Relaxed structures from a DFT study of AlEt3 adsorbed on bare Si(100), with buckled dimers (p(2×2))

They can include metastable forms and reference structures, such as a clean host or a free molecule. Learned potentials proposed many of the starting structures, and made any amorphous part.

A slab (AlC6H31Si56), relaxed in r2SCAN+rVV10 with the first 32 atoms held:
94
Lattice="10.8715 0 0 0 10.8715 0 0 0 30" pbc="T T F"
H 0.814 0.797 5.007
H 6.227 0.815 5
H 1.92 1.904 5.007
H 7.338 1.927 5
H 3.515 3.532 5.007
H 8.969 3.509 5
H 4.622 4.638 5.007
H 10.08 4.62 5
H 6.25 6.233 5.007
H 0.791 6.251 5
H 7.356 7.339 5.007
H 1.903 7.362 5
H 3.533 8.945 5
H 8.951 8.968 5.007
H 4.644 10.056 5
H 10.057 10.074 5.007
Si 0 0 5.929
Si 5.436 0 5.929
Si 2.718 2.718 5.929
Si 8.154 2.718 5.929
Si 0 5.436 5.929
Si 5.436 5.436 5.929
Si 2.718 8.154 5.929
Si 8.154 8.154 5.929
Si 4.077 1.359 7.287
Si 9.513 1.359 7.287
Si 1.359 4.077 7.287
Si 6.795 4.077 7.287
Si 4.077 6.795 7.287
Si 9.513 6.795 7.287
Si 1.359 9.513 7.287
Si 6.795 9.513 7.287
Si 8.152 0.004 8.648
Si 5.48 2.672 8.64
Si 10.831 2.76 8.638
Si 8.162 5.423 8.641
Si 2.701 5.457 8.642
Si 0.042 8.113 8.646
Si 5.39 8.194 8.64
Si 2.727 10.87 8.651
Si 1.331 1.388 9.919
Si 4.085 4.056 9.889
Si 6.775 6.814 9.903
Si 9.55 9.501 9.923
Si 6.816 1.333 10.091
Si 9.497 4.096 10.083
Si 1.379 6.785 10.104
Si 4.055 9.524 10.09
Si 2.723 2.738 11.229
Si 5.427 5.425 11.212
Si 8.151 8.152 11.232
Si 0.031 10.856 11.258
Si 8.188 2.69 11.482
Si 10.863 5.437 11.494
Si 2.7 8.181 11.517
Si 5.438 10.857 11.489
Si 3.978 1.418 12.683
Si 6.718 4.094 12.705
Si 4.217 6.804 12.73
Si 9.683 1.353 12.768
Si 1.301 3.913 12.77
Si 9.527 6.947 12.762
Si 6.798 9.363 12.759
Si 1.262 9.591 12.802
Si 3.295 4.81 13.482
Si 7.471 6.156 13.495
Si 8.864 10.176 13.487
Si 2.206 0.55 13.975
Si 4.94 3.175 13.951
Si 0.458 2.243 14.23
Si 5.87 7.7 14.203
Si 10.442 8.612 14.178
H 8.086 2.116 15.387
H 3.854 10.482 15.591
C 2.93 0.189 15.705
H 6.407 0.218 15.771
H 3.208 1.191 16.093
C 7.97 1.603 16.348
Al 5.174 2.374 16.268
H 8.751 0.836 16.388
H 1.723 9.396 16.385
C 6.561 1.01 16.517
H 2.352 3.803 16.459
H 3.551 5.098 16.529
C 1.994 10.402 16.713
H 1.067 0.099 16.82
H 8.205 2.334 17.126
C 3.082 4.297 17.111
H 6.469 0.521 17.492
C 4.129 3.312 17.641
H 2.458 10.32 17.699
H 2.516 4.777 17.913
H 3.653 2.562 18.286
H 4.84 3.835 18.295

A slab (AlC6H31Si56), relaxed in r2SCAN+rVV10 with the first 32 atoms held:
94
Lattice="10.8715 0 0 0 10.8715 0 0 0 30" pbc="T T F"
H 0.814 0.797 5.007
H 6.227 0.815 5
H 1.92 1.904 5.007
H 7.338 1.927 5
H 3.515 3.532 5.007
H 8.969 3.509 5
H 4.622 4.638 5.007
H 10.08 4.62 5
H 6.25 6.233 5.007
H 0.791 6.251 5
H 7.356 7.339 5.007
H 1.903 7.362 5
H 3.533 8.945 5
H 8.951 8.968 5.007
H 4.644 10.056 5
H 10.057 10.074 5.007
Si 0 0 5.929
Si 5.436 0 5.929
Si 2.718 2.718 5.929
Si 8.154 2.718 5.929
Si 0 5.436 5.929
Si 5.436 5.436 5.929
Si 2.718 8.154 5.929
Si 8.154 8.154 5.929
Si 4.077 1.359 7.287
Si 9.513 1.359 7.287
Si 1.359 4.077 7.287
Si 6.795 4.077 7.287
Si 4.077 6.795 7.287
Si 9.513 6.795 7.287
Si 1.359 9.513 7.287
Si 6.795 9.513 7.287
Si 8.137 0.01 8.642
Si 5.476 2.682 8.646
Si 10.826 2.765 8.641
Si 2.713 5.446 8.649
Si 8.168 5.419 8.642
Si 0.046 8.108 8.641
Si 5.391 8.2 8.64
Si 2.725 10.865 8.645
Si 1.336 1.387 9.902
Si 4.099 4.06 9.926
Si 6.776 6.811 9.89
Si 9.532 9.492 9.895
Si 6.813 1.346 10.093
Si 9.495 4.095 10.102
Si 1.38 6.773 10.096
Si 4.057 9.535 10.094
Si 10.856 0.009 11.211
Si 2.716 2.718 11.244
Si 5.444 5.457 11.244
Si 8.158 8.137 11.209
Si 5.428 0.015 11.495
Si 8.163 2.706 11.507
Si 0.012 5.426 11.506
Si 2.703 8.171 11.497
Si 6.828 9.389 12.695
Si 1.186 9.543 12.716
Si 9.676 1.354 12.764
Si 4.048 1.496 12.759
Si 1.343 3.907 12.784
Si 6.656 4.064 12.763
Si 4.189 6.799 12.758
Si 9.545 6.951 12.754
Si 3.4 4.728 13.498
Si 7.528 6.084 13.508
Si 2.042 0.648 13.643
Si 8.849 10.193 13.57
Si 5.922 7.711 14.104
Si 4.978 3.163 14.192
Si 10.464 8.593 14.225
Si 0.416 2.278 14.272
H 3.165 9.25 14.969
H 5.195 10.817 15.19
H 2.687 0.074 15.315
H 7.943 10.759 15.287
C 3.274 10.024 15.733
C 4.686 10.368 16.054
C 8.098 10.662 16.401
Al 5.797 8.725 16.484
H 9.146 0.042 16.585
H 5.898 5.57 16.556
H 8.397 8.537 16.582
H 2.662 9.75 16.594
H 7.474 0.605 16.779
H 4.749 0.223 16.87
C 7.669 9.292 16.904
H 3.973 7.073 17.244
C 5.819 5.988 17.567
C 4.998 7.282 17.575
H 6.841 6.157 17.919
H 7.746 9.302 18.001
H 5.388 5.202 18.195
H 4.899 7.646 18.608

A slab (AlC6H31Si56), relaxed in r2SCAN+rVV10 with the first 32 atoms held:
94
Lattice="10.8715 0 0 0 10.8715 0 0 0 30" pbc="T T F"
H 0.814 0.797 5.007
H 6.227 0.815 5
H 1.92 1.904 5.007
H 7.338 1.927 5
H 3.515 3.532 5.007
H 8.969 3.509 5
H 4.622 4.638 5.007
H 10.08 4.62 5
H 6.25 6.233 5.007
H 0.791 6.251 5
H 7.356 7.339 5.007
H 1.903 7.362 5
H 3.533 8.945 5
H 8.951 8.968 5.007
H 4.644 10.056 5
H 10.057 10.074 5.007
Si 0 0 5.929
Si 5.436 0 5.929
Si 2.718 2.718 5.929
Si 8.154 2.718 5.929
Si 0 5.436 5.929
Si 5.436 5.436 5.929
Si 2.718 8.154 5.929
Si 8.154 8.154 5.929
Si 4.077 1.359 7.287
Si 9.513 1.359 7.287
Si 1.359 4.077 7.287
Si 6.795 4.077 7.287
Si 4.077 6.795 7.287
Si 9.513 6.795 7.287
Si 1.359 9.513 7.287
Si 6.795 9.513 7.287
Si 8.149 0.007 8.646
Si 5.48 2.675 8.639
Si 10.832 2.761 8.642
Si 8.166 5.428 8.646
Si 2.7 5.454 8.641
Si 0.046 8.109 8.647
Si 5.392 8.193 8.641
Si 2.726 10.859 8.646
Si 1.341 1.382 9.909
Si 4.094 4.064 9.884
Si 6.773 6.814 9.909
Si 9.538 9.49 9.914
Si 6.817 1.339 10.091
Si 9.509 4.107 10.094
Si 1.375 6.777 10.111
Si 4.045 9.514 10.093
Si 0 0.007 11.245
Si 2.701 2.752 11.207
Si 5.399 5.461 11.211
Si 8.149 8.155 11.24
Si 8.169 2.723 11.483
Si 0.012 5.428 11.528
Si 2.723 8.139 11.529
Si 5.433 10.853 11.476
Si 4.029 1.46 12.681
Si 6.676 4.12 12.688
Si 9.662 1.385 12.77
Si 1.433 3.958 12.767
Si 4.193 6.726 12.775
Si 9.512 6.943 12.775
Si 6.773 9.365 12.762
Si 1.202 9.5 12.779
Si 1.979 0.7 13.486
Si 7.437 6.171 13.493
Si 8.82 10.207 13.476
Si 4.925 3.207 13.977
Si 3.23 4.922 13.974
Si 0.458 2.307 14.195
Si 5.844 7.71 14.197
Si 10.375 8.639 14.203
H 8.45 3.719 15.293
H 0.782 6.009 15.461
H 1.987 7.293 15.482
H 4.591 10.692 15.52
C 2.813 5.305 15.784
C 1.707 6.341 15.942
Al 5.737 2.728 16.239
H 3.267 0.688 16.295
H 2.524 4.359 16.259
H 3.734 5.644 16.273
C 8.428 3.736 16.388
C 4.213 0.17 16.486
H 6.723 5.053 16.637
H 8.799 2.762 16.72
H 9.165 4.48 16.705
C 7.019 4.04 16.934
H 1.478 6.54 16.991
H 3.981 10.152 17.078
C 5.223 1.089 17.183
H 6.149 0.536 17.395
H 7.038 4.039 18.029
H 4.85 1.38 18.175

A slab (AlC6H31Si56), relaxed in r2SCAN+rVV10 with the first 32 atoms held:
94
Lattice="10.8715 0 0 0 10.8715 0 0 0 30" pbc="T T F"
H 0.814 0.797 5.007
H 6.227 0.815 5
H 1.92 1.904 5.007
H 7.338 1.927 5
H 3.515 3.532 5.007
H 8.969 3.509 5
H 4.622 4.638 5.007
H 10.08 4.62 5
H 6.25 6.233 5.007
H 0.791 6.251 5
H 7.356 7.339 5.007
H 1.903 7.362 5
H 3.533 8.945 5
H 8.951 8.968 5.007
H 4.644 10.056 5
H 10.057 10.074 5.007
Si 0 0 5.929
Si 5.436 0 5.929
Si 2.718 2.718 5.929
Si 8.154 2.718 5.929
Si 0 5.436 5.929
Si 5.436 5.436 5.929
Si 2.718 8.154 5.929
Si 8.154 8.154 5.929
Si 4.077 1.359 7.287
Si 9.513 1.359 7.287
Si 1.359 4.077 7.287
Si 6.795 4.077 7.287
Si 4.077 6.795 7.287
Si 9.513 6.795 7.287
Si 1.359 9.513 7.287
Si 6.795 9.513 7.287
Si 8.153 0.004 8.649
Si 5.479 2.673 8.639
Si 10.825 2.762 8.638
Si 8.161 5.426 8.645
Si 2.703 5.46 8.641
Si 0.046 8.113 8.645
Si 5.392 8.19 8.644
Si 2.729 10.86 8.645
Si 1.332 1.378 9.898
Si 4.094 4.067 9.885
Si 6.773 6.813 9.916
Si 9.551 9.495 9.923
Si 6.812 1.331 10.089
Si 9.495 4.1 10.091
Si 1.382 6.789 10.106
Si 4.053 9.52 10.094
Si 2.702 2.743 11.188
Si 5.427 5.426 11.234
Si 8.157 8.153 11.239
Si 0.023 0.002 11.26
Si 8.166 2.7 11.484
Si 0 5.445 11.496
Si 2.714 8.169 11.534
Si 5.436 10.851 11.488
Si 4.018 1.477 12.659
Si 1.337 3.918 12.732
Si 6.685 4.069 12.734
Si 9.664 1.367 12.762
Si 4.226 6.788 12.764
Si 9.53 6.949 12.767
Si 6.801 9.363 12.768
Si 1.224 9.537 12.822
Si 7.477 6.126 13.482
Si 8.853 10.19 13.515
Si 2.029 0.716 13.648
Si 3.326 4.79 13.587
Si 4.957 3.14 14.047
Si 0.387 2.334 14.241
Si 5.906 7.676 14.199
Si 10.419 8.604 14.235
H 4.898 10.495 15.024
H 7.643 1.991 15.29
H 2.86 1.081 15.381
H 3.233 5.199 15.541
H 7.075 0.39 15.752
H 3.653 9.502 15.784
C 4.291 10.381 15.93
C 7.478 1.33 16.148
C 3.528 0.785 16.248
H 1.899 4.175 16.17
Al 4.702 2.425 16.493
C 2.752 4.784 16.484
H 8.464 1.108 16.571
H 4.988 10.14 16.736
H 2.366 5.697 16.95
H 2.809 0.622 17.06
C 6.52 1.965 17.165
C 3.766 4.011 17.297
H 6.976 2.883 17.558
H 4.525 4.696 17.691
H 6.419 1.299 18.032
H 3.239 3.606 18.173

A slab (AlC6H31Si56), relaxed in r2SCAN+rVV10 with the first 32 atoms held:
94
Lattice="10.8715 0 0 0 10.8715 0 0 0 30" pbc="T T F"
H 0.814 0.797 5.007
H 6.227 0.815 5
H 1.92 1.904 5.007
H 7.338 1.927 5
H 3.515 3.532 5.007
H 8.969 3.509 5
H 4.622 4.638 5.007
H 10.08 4.62 5
H 6.25 6.233 5.007
H 0.791 6.251 5
H 7.356 7.339 5.007
H 1.903 7.362 5
H 3.533 8.945 5
H 8.951 8.968 5.007
H 4.644 10.056 5
H 10.057 10.074 5.007
Si 0 0 5.929
Si 5.436 0 5.929
Si 2.718 2.718 5.929
Si 8.154 2.718 5.929
Si 0 5.436 5.929
Si 5.436 5.436 5.929
Si 2.718 8.154 5.929
Si 8.154 8.154 5.929
Si 4.077 1.359 7.287
Si 9.513 1.359 7.287
Si 1.359 4.077 7.287
Si 6.795 4.077 7.287
Si 4.077 6.795 7.287
Si 9.513 6.795 7.287
Si 1.359 9.513 7.287
Si 6.795 9.513 7.287
Si 8.137 0.033 8.64
Si 5.478 2.685 8.646
Si 10.829 2.75 8.648
Si 8.172 5.417 8.639
Si 0.042 8.111 8.64
Si 5.385 8.196 8.633
Si 2.719 10.861 8.65
Si 2.722 5.439 8.652
Si 1.325 1.364 9.932
Si 4.117 4.063 9.938
Si 6.755 6.795 9.876
Si 9.521 9.504 9.883
Si 6.823 1.371 10.104
Si 9.501 4.086 10.098
Si 1.38 6.769 10.086
Si 4.055 9.532 10.09
Si 8.136 8.149 11.146
Si 2.719 2.71 11.238
Si 5.509 5.401 11.269
Si 10.862 10.823 11.265
Si 5.429 0.023 11.474
Si 8.152 2.75 11.543
Si 0.007 5.432 11.491
Si 2.732 8.131 11.492
Si 9.393 6.89 12.622
Si 4.223 6.747 12.727
Si 6.817 9.4 12.676
Si 9.668 1.382 12.78
Si 4.1 1.518 12.761
Si 1.374 3.93 12.762
Si 1.251 9.476 12.782
Si 6.752 4.181 12.86
Si 2.056 0.678 13.486
Si 3.445 4.697 13.51
Si 8.84 10.212 13.463
Si 6.034 7.596 13.999
Si 7.787 5.96 14.089
Si 10.354 8.54 14.061
Si 0.493 2.243 14.192
Si 5.043 3.162 14.199
H 1.762 6.757 15.122
H 3.407 8.794 15.09
H 4.594 10.1 15.114
H 0.116 4.817 15.188
C 4.274 9.189 15.629
C 5.403 8.162 15.693
Al 9.5 6.77 15.844
C 0.177 5.545 16.005
C 1.57 6.173 16.029
H 2.366 5.415 16.107
H 5.075 7.261 16.224
H 6.253 8.555 16.256
H 3.937 9.475 16.628
H 0.02 4.951 16.916
H 1.704 6.856 16.873
H 8.27 8.639 17.118
C 8.839 7.755 17.424
H 10.716 8.817 17.775
H 8.137 7.126 17.985
C 10.012 8.177 18.317
H 10.577 7.312 18.674
H 9.685 8.735 19.199

The free adsorbate (AlC6H15), relaxed in r2SCAN+rVV10:
22
AlC6H15
Al 0.007 0.304 0.322
C -2.151 2.353 0.116
C -0.723 2.102 0.617
H -2.498 3.368 0.325
H -2.229 2.203 -0.964
H -2.865 1.667 0.577
H -0.661 2.317 1.693
H -0.034 2.83 0.167
C -0.555 -2.431 -0.804
C -1.156 -1.057 -0.487
H -0.061 -2.868 0.068
H -1.308 -3.149 -1.14
H 0.199 -2.365 -1.591
H -1.625 -0.634 -1.385
H -1.999 -1.175 0.21
C 2.752 -0.708 -0.197
C 1.841 -0.118 0.892
H 2.348 -1.64 -0.599
H 2.872 -0.023 -1.041
H 3.756 -0.928 0.177
H 2.305 0.78 1.316
H 1.784 -0.829 1.728
